Relaxed structures: Pnma Fe3C(010) on R-3m B6O(10-11)

2 cells of Fe3C(010) on 2 of B6O(10-11), with [100] along [1-10-1]; the film is strained by +2.9% and −2.7% in the plane and −0.1% along its normal. The learned potential PET-MAD placed the film on the substrate, for up to three pairs of terminations. DFT then relaxed up to 6 Å on each side of the interface, with the rest of the substrate held and the rest of the film rigid, and the same atoms of each slab alone.

The interface (96 B, 16 C, 48 Fe and 16 O atoms), relaxed in r2SCAN+rVV10:
176
Lattice="5.1304 0 0 -0.496 9.1546 0 0 0 43.2" pbc="T T F"
O 0.652 0.4 6.919
O 2.97 4.977 6.919
B 3.692 2.268 7.224
B -0.07 3.11 7.231
B 0.879 6.845 7.224
B 2.247 7.687 7.231
B 0.027 1.421 7.638
B 3.598 3.957 7.637
B 2.344 5.998 7.638
B 0.784 8.534 7.637
B 3.585 1.151 8.534
B 0.987 2.707 8.523
B 2.647 2.679 8.534
B 0.047 4.234 8.523
B 0.772 5.728 8.534
B -0.166 7.256 8.534
B 3.304 7.284 8.523
B 2.364 8.812 8.523
B -0.023 1.477 9.408
B 3.625 3.888 9.409
B 2.294 6.055 9.408
B 0.811 8.466 9.409
B -0.01 3.147 9.928
B 2.307 7.724 9.928
B 3.6 2.213 9.964
B 0.787 6.791 9.964
O 0.68 0.417 10.175
O 2.997 4.995 10.175
O 0.632 3.541 11.217
O 2.949 8.119 11.217
B 2.858 1.757 11.411
B 0.045 6.334 11.411
B 1.319 0.811 11.452
B 3.636 5.388 11.452
B 2.819 0.076 11.985
B 1.341 2.481 11.985
B 0.006 4.653 11.985
B 3.658 7.059 11.985
B 0.348 1.258 12.871
B 3.791 1.285 12.852
B 2.859 2.801 12.852
B 3.597 4.319 12.871
B 2.665 5.836 12.871
B 0.977 5.862 12.852
B 0.045 7.379 12.852
B 0.784 8.897 12.871
B 2.798 0.062 13.739
B 1.319 2.468 13.739
B -0.016 4.64 13.739
B 3.636 7.045 13.739
B 1.28 0.787 14.313
B 2.819 1.733 14.271
B 3.597 5.364 14.313
B 0.006 6.31 14.271
O 0.693 3.579 14.507
O 3.011 8.157 14.507
O 3.445 2.117 15.567
O 0.632 6.695 15.567
B 0.541 0.333 15.761
B 1.319 3.964 15.803
B 2.858 4.91 15.761
B 3.636 8.541 15.803
B 4.154 1.057 16.335
B 2.819 3.229 16.335
B 1.341 5.634 16.335
B 0.006 7.806 16.335
B 0.541 1.377 17.202
B 1.28 2.895 17.222
B 0.348 4.412 17.222
B 3.791 4.438 17.202
B 2.858 5.955 17.202
B 3.597 7.472 17.222
B 0.977 9.015 17.202
B 2.665 8.989 17.222
B 4.132 1.044 18.089
B 2.797 3.215 18.089
B 1.319 5.621 18.089
B -0.016 7.793 18.089
B 0.502 0.309 18.621
B 2.819 4.886 18.621
B 1.28 3.94 18.663
B 3.597 8.517 18.663
O 3.507 2.155 18.857
O 0.693 6.732 18.857
O 1.131 0.688 19.914
O 3.451 5.27 19.921
B 4.129 2.535 20.146
B 0.549 3.487 20.114
B 1.307 7.113 20.149
B 2.854 8.067 20.119
B 0.5 1.808 20.654
B 4.162 4.201 20.68
B 2.812 6.389 20.67
B 1.338 8.776 20.683
B 4.084 1.47 21.558
B 1.482 3.015 21.556
B 3.164 2.98 21.567
B 0.555 4.514 21.576
B 1.27 6.039 21.564
B 0.332 7.541 21.572
B 3.779 7.606 21.574
B 2.854 9.1 21.588
B 0.511 1.8 22.37
B 4.152 4.188 22.425
B 2.807 6.389 22.398
B 1.297 8.749 22.42
B 4.117 2.528 23.02
B 1.275 7.082 23.032
O 1.152 0.709 23.079
B 0.545 3.444 23.079
O 3.505 5.313 23.105
B 2.807 8.036 23.109
Fe 1.81 5.102 24.327
Fe 2.742 1.092 24.352
Fe 4.705 6.287 24.428
Fe 0.014 1.434 24.612
Fe 4.042 3.574 25.213
Fe 1.451 7.588 25.218
Fe 3.748 8.317 25.257
Fe 1.569 3.039 25.354
Fe 3.311 5.92 26.387
C -0.192 7.108 26.417
Fe 1.087 0.558 26.479
Fe 3.543 1.374 26.548
Fe 0.737 5.256 26.461
C 0.122 2.329 26.595
C 2.514 4.186 26.624
C 2.332 8.731 26.661
Fe 4.157 3.661 27.671
Fe 1.363 7.398 27.681
Fe 3.906 8.229 27.732
Fe 1.64 2.827 27.769
Fe 5.026 1.355 28.546
Fe 2.281 5.143 28.524
Fe 4.773 5.928 28.532
Fe 2.49 0.517 28.574
C 4.081 0.084 29.761
C 1.423 1.802 29.761
Fe 3.093 2.834 29.761
Fe 0.485 3.63 29.761
C 3.833 4.662 29.761
C 1.175 6.379 29.761
Fe 2.845 7.411 29.761
Fe 0.237 8.207 29.761
Fe 2.515 0.543 30.99
Fe 5.037 1.343 30.99
Fe 2.267 5.12 30.99
Fe 4.789 5.921 30.99
Fe 1.623 2.831 31.789
Fe 4.145 3.632 31.789
Fe 1.375 7.409 31.789
Fe 3.897 8.21 31.789
Fe 1.045 0.545 33.018
Fe 3.567 1.341 33.018
C 0.107 2.373 33.018
C 2.579 4.09 33.018
Fe 0.797 5.122 33.018
Fe 3.319 5.918 33.018
C -0.141 6.95 33.018
C 2.332 8.668 33.018
Fe 1.623 2.831 34.246
Fe 4.145 3.632 34.246
Fe 1.375 7.409 34.246
Fe 3.897 8.21 34.246
Fe 2.515 0.543 35.045
Fe 5.037 1.343 35.045
Fe 2.267 5.12 35.045
Fe 4.789 5.921 35.045
C 4.081 0.084 36.274
C 1.423 1.802 36.274
Fe 3.093 2.834 36.274
Fe 0.485 3.63 36.274
C 3.833 4.662 36.274
C 1.175 6.379 36.274
Fe 2.845 7.411 36.274
Fe 0.237 8.207 36.274

The strained slab of Pnma Fe3C(010) alone (16 C and 48 Fe atoms), relaxed in r2SCAN+rVV10:
64
Lattice="5.1304 0 0 -0.496 9.1546 0 0 0 25.6" pbc="T T F"
Fe 2.458 0.703 6.917
Fe 4.976 1.668 6.901
Fe 2.21 5.28 6.917
Fe 4.728 6.246 6.901
Fe 1.712 3.031 7.736
Fe 4.217 3.861 7.724
Fe 1.464 7.609 7.736
Fe 3.969 8.439 7.724
Fe 1.061 0.755 8.867
Fe 3.594 1.524 8.87
Fe 0.813 5.333 8.867
Fe 3.346 6.101 8.87
C 0.138 2.553 8.972
C 2.6 4.326 8.989
C -0.11 7.13 8.972
C 2.352 8.903 8.989
Fe 4.175 3.833 10.142
Fe 3.927 8.41 10.142
Fe 1.655 3.022 10.15
Fe 1.407 7.599 10.15
Fe 2.547 0.75 10.955
Fe -0.071 1.553 10.954
Fe 2.299 5.327 10.955
Fe -0.319 6.13 10.954
C 4.114 0.289 12.186
C 1.456 2.006 12.186
Fe 3.126 3.038 12.186
Fe 0.518 3.835 12.186
C 3.866 4.867 12.186
C 1.208 6.584 12.186
Fe 2.878 7.616 12.186
Fe 0.27 8.412 12.186
Fe 2.548 0.747 13.414
Fe -0.06 1.548 13.414
Fe 2.3 5.325 13.414
Fe -0.308 6.125 13.414
Fe 1.656 3.036 14.213
Fe 4.178 3.837 14.213
Fe 1.408 7.613 14.213
Fe 3.93 8.414 14.213
Fe 1.078 0.75 15.442
Fe 3.6 1.546 15.442
C 0.14 2.578 15.442
C 2.613 4.295 15.442
Fe 0.83 5.327 15.442
Fe 3.352 6.123 15.442
C -0.108 7.155 15.442
C 2.365 8.872 15.442
Fe 1.656 3.036 16.671
Fe 4.178 3.837 16.671
Fe 1.408 7.613 16.671
Fe 3.93 8.414 16.671
Fe 2.548 0.747 17.469
Fe -0.06 1.548 17.469
Fe 2.3 5.325 17.469
Fe -0.308 6.125 17.469
C 4.114 0.289 18.698
C 1.456 2.006 18.698
Fe 3.126 3.038 18.698
Fe 0.518 3.835 18.698
C 3.866 4.867 18.698
C 1.208 6.584 18.698
Fe 2.878 7.616 18.698
Fe 0.27 8.412 18.698

The interface (96 B, 16 C, 48 Fe and 16 O atoms), relaxed in r2SCAN+rVV10:
176
Lattice="5.1304 0 0 -0.496 9.1546 0 0 0 43.2" pbc="T T F"
O 0.652 0.4 6.676
O 2.97 4.977 6.676
B 3.692 2.268 6.981
B -0.07 3.11 6.987
B 0.879 6.845 6.981
B 2.247 7.687 6.987
B 0.027 1.421 7.394
B 3.598 3.957 7.393
B 2.344 5.998 7.394
B 0.784 8.534 7.393
B 3.585 1.151 8.291
B 0.987 2.707 8.28
B 2.647 2.679 8.291
B 0.047 4.234 8.28
B 0.772 5.728 8.291
B -0.166 7.256 8.291
B 3.304 7.284 8.28
B 2.364 8.812 8.28
B -0.023 1.477 9.165
B 3.625 3.888 9.165
B 2.294 6.055 9.165
B 0.811 8.466 9.165
B 3.6 2.213 9.721
B -0.01 3.147 9.684
B 0.787 6.791 9.721
B 2.307 7.724 9.684
O 0.68 0.417 9.932
O 2.997 4.995 9.932
O 0.632 3.541 10.974
O 2.949 8.119 10.974
B 1.319 0.811 11.209
B 2.858 1.757 11.168
B 3.636 5.388 11.209
B 0.045 6.334 11.168
B 2.819 0.076 11.742
B 1.341 2.481 11.742
B 0.006 4.653 11.742
B 3.658 7.059 11.742
B 0.348 1.258 12.628
B 3.791 1.285 12.609
B 2.859 2.801 12.609
B 3.597 4.319 12.628
B 2.665 5.836 12.628
B 0.977 5.862 12.609
B 0.045 7.379 12.609
B 0.784 8.897 12.628
B 2.798 0.062 13.495
B 1.319 2.468 13.495
B -0.016 4.64 13.495
B 3.636 7.045 13.495
B 2.819 1.733 14.028
B 0.006 6.31 14.028
B 1.28 0.787 14.07
B 3.597 5.364 14.07
O 0.693 3.579 14.264
O 3.011 8.157 14.264
O 3.445 2.117 15.324
O 0.632 6.695 15.324
B 0.541 0.333 15.518
B 2.858 4.91 15.518
B 1.319 3.964 15.559
B 3.636 8.541 15.559
B 4.154 1.057 16.092
B 2.819 3.229 16.092
B 1.341 5.634 16.092
B 0.006 7.806 16.092
B 0.541 1.377 16.959
B 1.28 2.895 16.978
B 0.348 4.412 16.978
B 3.791 4.438 16.959
B 2.858 5.955 16.959
B 3.597 7.472 16.978
B 0.977 9.015 16.959
B 2.665 8.989 16.978
B 4.132 1.044 17.846
B 2.797 3.215 17.846
B 1.319 5.621 17.846
B -0.016 7.793 17.846
B 0.502 0.309 18.378
B 1.28 3.94 18.42
B 2.819 4.886 18.378
B 3.597 8.517 18.42
O 3.507 2.155 18.614
O 0.693 6.732 18.614
O 1.129 0.689 19.676
O 3.458 5.273 19.663
B 4.126 2.535 19.91
B 0.542 3.483 19.881
B 1.321 7.116 19.897
B 2.862 8.071 19.874
B 0.503 1.807 20.431
B 4.154 4.208 20.446
B 2.825 6.39 20.411
B 1.341 8.781 20.45
B 4.089 1.465 21.314
B 1.466 3.016 21.34
B 3.149 2.984 21.334
B 0.548 4.519 21.333
B 1.29 6.034 21.289
B 0.347 7.54 21.326
B 3.794 7.604 21.323
B 2.866 9.099 21.334
B 2.832 6.37 22.132
B 0.514 1.78 22.173
B 4.133 4.207 22.198
B 1.32 8.76 22.204
B 4.083 2.513 22.745
B 1.31 7.056 22.734
B 0.473 3.47 22.818
B 2.808 8.016 22.802
O 1.216 0.728 22.922
O 3.56 5.357 22.885
Fe 2.797 1.154 24.261
Fe -0.119 6.436 24.263
Fe -0.01 1.888 24.438
Fe 2.248 5.69 24.386
Fe 2.939 8.017 25.072
Fe 0.596 4.067 25.175
Fe 3.208 3.336 25.355
Fe 0.347 8.686 25.411
C 4.228 0.528 25.571
C 1.554 2.361 25.648
C 3.966 5.095 25.613
C 1.328 6.951 25.621
Fe 2.595 1.002 26.681
Fe 2.34 5.598 26.724
Fe -0.27 6.442 26.677
Fe -0.034 1.895 26.76
Fe 3.95 8.673 27.431
Fe 1.717 3.323 27.478
Fe 4.219 4.121 27.464
Fe 1.494 7.886 27.475
C 2.917 0.013 28.716
Fe 1.122 1.013 28.722
Fe 3.636 1.827 28.724
C 0.194 2.858 28.709
C 2.647 4.613 28.715
Fe 0.872 5.632 28.72
Fe 3.419 6.406 28.725
C -0.054 7.475 28.686
Fe 1.708 3.326 29.936
Fe 4.23 4.126 29.936
Fe 1.46 7.903 29.936
Fe 3.982 8.704 29.936
Fe 2.599 1.037 30.735
Fe -0.009 1.838 30.735
Fe 2.352 5.614 30.735
Fe -0.257 6.415 30.735
C 4.165 0.579 31.963
C 1.507 2.296 31.963
Fe 3.178 3.328 31.963
Fe 0.569 4.124 31.963
C 3.917 5.156 31.963
C 1.259 6.873 31.963
Fe 2.93 7.905 31.963
Fe 0.321 8.701 31.963
Fe 2.599 1.037 33.192
Fe -0.009 1.838 33.192
Fe 2.352 5.614 33.192
Fe -0.257 6.415 33.192
Fe 1.708 3.326 33.991
Fe 4.23 4.126 33.991
Fe 1.46 7.903 33.991
Fe 3.982 8.704 33.991
C 2.912 0.007 35.22
Fe 1.129 1.039 35.22
Fe 3.651 1.835 35.22
C 0.192 2.867 35.22
C 2.664 4.585 35.22
Fe 0.881 5.616 35.22
Fe 3.403 6.413 35.22
C -0.056 7.445 35.22
Fe 1.708 3.326 36.448
Fe 4.23 4.126 36.448
Fe 1.46 7.903 36.448
Fe 3.982 8.704 36.448

The strained slab of Pnma Fe3C(010) alone (16 C and 48 Fe atoms), relaxed in r2SCAN+rVV10:
64
Lattice="5.1304 0 0 -0.496 9.1546 0 0 0 25.6" pbc="T T F"
Fe 2.727 1.098 6.831
Fe 0.116 1.91 6.827
Fe 2.479 5.675 6.831
Fe -0.132 6.488 6.827
Fe 3.25 3.382 7.775
Fe 0.641 4.187 7.832
Fe 3.002 7.96 7.775
Fe 0.393 8.765 7.832
C 4.281 0.551 7.922
C 4.033 5.129 7.922
C 1.591 2.423 7.982
C 1.343 7 7.982
Fe 2.619 1.047 9.175
Fe 0.003 1.915 9.171
Fe 2.371 5.624 9.175
Fe -0.245 6.492 9.171
Fe 1.803 3.332 9.941
Fe 4.282 4.153 9.925
Fe 1.555 7.909 9.941
Fe 4.034 8.73 9.925
C 2.97 0.058 11.18
Fe 1.193 1.084 11.198
Fe 3.723 1.861 11.192
C 0.253 2.912 11.165
C 2.722 4.636 11.18
Fe 0.945 5.661 11.198
Fe 3.475 6.438 11.192
C 0.005 7.489 11.165
Fe 1.774 3.37 12.401
Fe 4.296 4.171 12.401
Fe 1.526 7.947 12.401
Fe 4.048 8.748 12.401
Fe 2.666 1.081 13.199
Fe 0.058 1.882 13.199
Fe 2.418 5.658 13.199
Fe -0.191 6.459 13.199
C 4.232 0.623 14.428
C 1.574 2.34 14.428
Fe 3.244 3.372 14.428
Fe 0.636 4.168 14.428
C 3.984 5.2 14.428
C 1.326 6.918 14.428
Fe 2.996 7.949 14.428
Fe 0.388 8.746 14.428
Fe 2.666 1.081 15.657
Fe 0.058 1.882 15.657
Fe 2.418 5.658 15.657
Fe -0.191 6.459 15.657
Fe 1.774 3.37 16.456
Fe 4.296 4.171 16.456
Fe 1.526 7.947 16.456
Fe 4.048 8.748 16.456
C 2.978 0.051 17.684
Fe 1.196 1.083 17.684
Fe 3.718 1.88 17.684
C 0.258 2.912 17.684
C 2.73 4.629 17.684
Fe 0.948 5.661 17.684
Fe 3.47 6.457 17.684
C 0.01 7.489 17.684
Fe 1.774 3.37 18.913
Fe 4.296 4.171 18.913
Fe 1.526 7.947 18.913
Fe 4.048 8.748 18.913
